Relaxed surfaces of AgCd2InS4 (I-42m)

Miller indices refer to the conventional cell with roughly a = 5.9 Å, c = 11.5 Å. A slab's termination, or an adsorbate's site, needn't be the most stable one. Unless it was free, the lattice is the bulk crystal's, which may come from another functional.

A (110) slab (3 Ag, 6 Cd, 3 In and 12 S atoms), relaxed in r2SCAN+rVV10 with the first 8 atoms held:
24
Lattice="7.0731 0 0 -2.2084 6.7195 0 0 0 24.8162" pbc="T T F"
S 3.574 2.533 11.348
Cd 3.537 0 11.395
Cd -1.104 3.36 11.395
S -1.066 5.893 11.441
In 0 0 13.468
S 0.047 2.469 13.468
Ag 2.432 3.36 13.468
S 2.534 5.904 13.468
S -1.091 5.911 6.823
S 3.518 2.574 7.283
Cd 3.156 0.129 7.733
Cd 5.727 3.681 7.733
Ag -1.949 6.532 9.09
In 2.401 3.383 9.319
S 0.107 2.446 9.353
S 2.575 5.854 9.353
S -1.009 5.851 15.441
S 3.607 2.51 15.569
Cd -1.064 3.311 15.621
Cd 1.387 6.696 15.621
Ag 6.734 0.245 17.071
In 2.109 3.594 17.14
S 0.035 2.585 17.77
S 2.42 5.879 17.77

A (101) slab (6 Ag, 12 Cd, 6 In and 24 S atoms), relaxed in r2SCAN+rVV10:
48
Lattice="5.8658 0 0 0 12.8726 0 0 0 30.0643" pbc="T T F"
S 1.287 4.554 7.676
S 4.2 10.847 7.757
Ag 0.005 12.42 8.236
Cd 2.747 3.166 8.917
S 4.319 6.971 9.036
Cd 5.518 9.115 8.984
S 1.735 0.763 9.259
In 0.067 5.209 9.633
In 3.004 11.57 9.789
S 4.58 3.251 10.515
S 1.587 9.629 10.451
Cd 2.974 7.541 11.079
Cd 0.045 1.192 11.153
S 1.4 5.692 11.696
S 4.422 12.112 11.751
Ag 2.956 3.806 12.4
Ag 0.06 10.148 12.421
S 1.476 1.846 13.141
S 4.375 8.25 13.08
Cd 0.002 6.298 13.706
Cd 2.966 12.76 13.733
S 4.436 4.334 14.422
S 1.538 10.775 14.395
In 2.956 8.848 15.011
In 0.023 2.442 15.053
S 1.503 6.956 15.642
S 4.471 0.515 15.669
Cd 0.033 11.403 16.331
Cd 2.935 4.993 16.358
S 4.409 9.444 16.923
S 1.442 3.041 16.984
Ag 2.993 1.142 17.643
Ag 0.023 7.484 17.664
S 1.489 12.051 18.313
S 4.333 5.598 18.368
Cd 2.978 10.098 18.911
Cd 0.041 3.749 18.985
S 1.647 8.039 19.549
S 4.52 1.661 19.613
In 0.071 12.592 20.275
In 3 6.081 20.432
S 4.668 10.527 20.805
S 1.386 4.319 21.028
Cd 2.585 2.175 21.08
Cd 5.68 8.124 21.147
Ag 2.938 11.743 21.828
S 1.267 0.443 22.307
S 4.22 6.736 22.388

A (102) slab (5 Ag, 10 Cd, 5 In and 20 S atoms), relaxed in r2SCAN+rVV10:
40
Lattice="5.8658 0 0 0 16.399 0 0 0 22.6753" pbc="T T F"
S 4.301 2.089 6.933
S 4.502 6.144 6.893
S 4.328 14.181 7.109
S 4.44 10.082 7.292
Ag 5.372 0.005 7.604
Cd 5.577 4.006 7.66
In 5.56 8.018 7.886
Cd 5.585 12.234 7.861
Cd 3.078 2 9.079
Ag 3.334 6.04 9.13
In 3.021 14.353 9.15
S 1.563 16.334 9.1
S 1.58 4.101 9.313
S 1.558 8.012 9.424
Cd 2.948 10.142 9.368
S 1.632 12.278 9.404
Cd 0.097 16.371 11.12
S 4.419 14.339 11.231
S 4.497 2.039 11.274
In 0.168 4.003 11.338
Ag 5.787 12.203 11.338
S 4.497 5.967 11.401
S 4.419 10.066 11.444
Cd 0.097 8.035 11.555
S 1.632 12.128 13.271
Cd 2.948 14.263 13.308
S 1.558 16.393 13.251
S 1.58 3.905 13.362
Ag 3.334 1.967 13.545
In 3.021 10.052 13.526
Cd 3.078 6.006 13.597
S 1.563 8.072 13.576
Cd 5.585 12.171 14.814
In 5.56 16.388 14.789
Cd 5.577 4 15.015
Ag 5.372 8.002 15.071
S 4.44 14.323 15.383
S 4.328 10.225 15.566
S 4.301 5.917 15.743
S 4.502 1.862 15.782

A (001) slab (3 Ag, 6 Cd, 3 In and 12 S atoms), relaxed in r2SCAN+rVV10:
24
Lattice="5.8658 0 0 0 5.8658 0 0 0 31.5877" pbc="T T F"
Cd 0 2.933 8.428
S 4.123 1.376 8.572
S 1.743 4.49 8.572
Ag 0 0 9.883
In 2.933 2.933 10.102
S 1.447 1.494 11.466
S 4.418 4.372 11.466
Cd 2.933 0 12.887
Cd 0 2.933 12.967
S 4.418 1.422 14.384
S 1.448 4.444 14.384
In 0 0 15.794
Ag 2.933 2.933 15.794
S 1.448 1.422 17.204
S 4.418 4.444 17.204
Cd 0 2.933 18.62
Cd 2.933 0 18.701
S 4.418 1.494 20.122
S 1.447 4.372 20.122
In 2.933 2.933 21.486
Ag 0 0 21.705
S 1.743 1.376 23.016
S 4.123 4.49 23.016
Cd 0 2.933 23.159
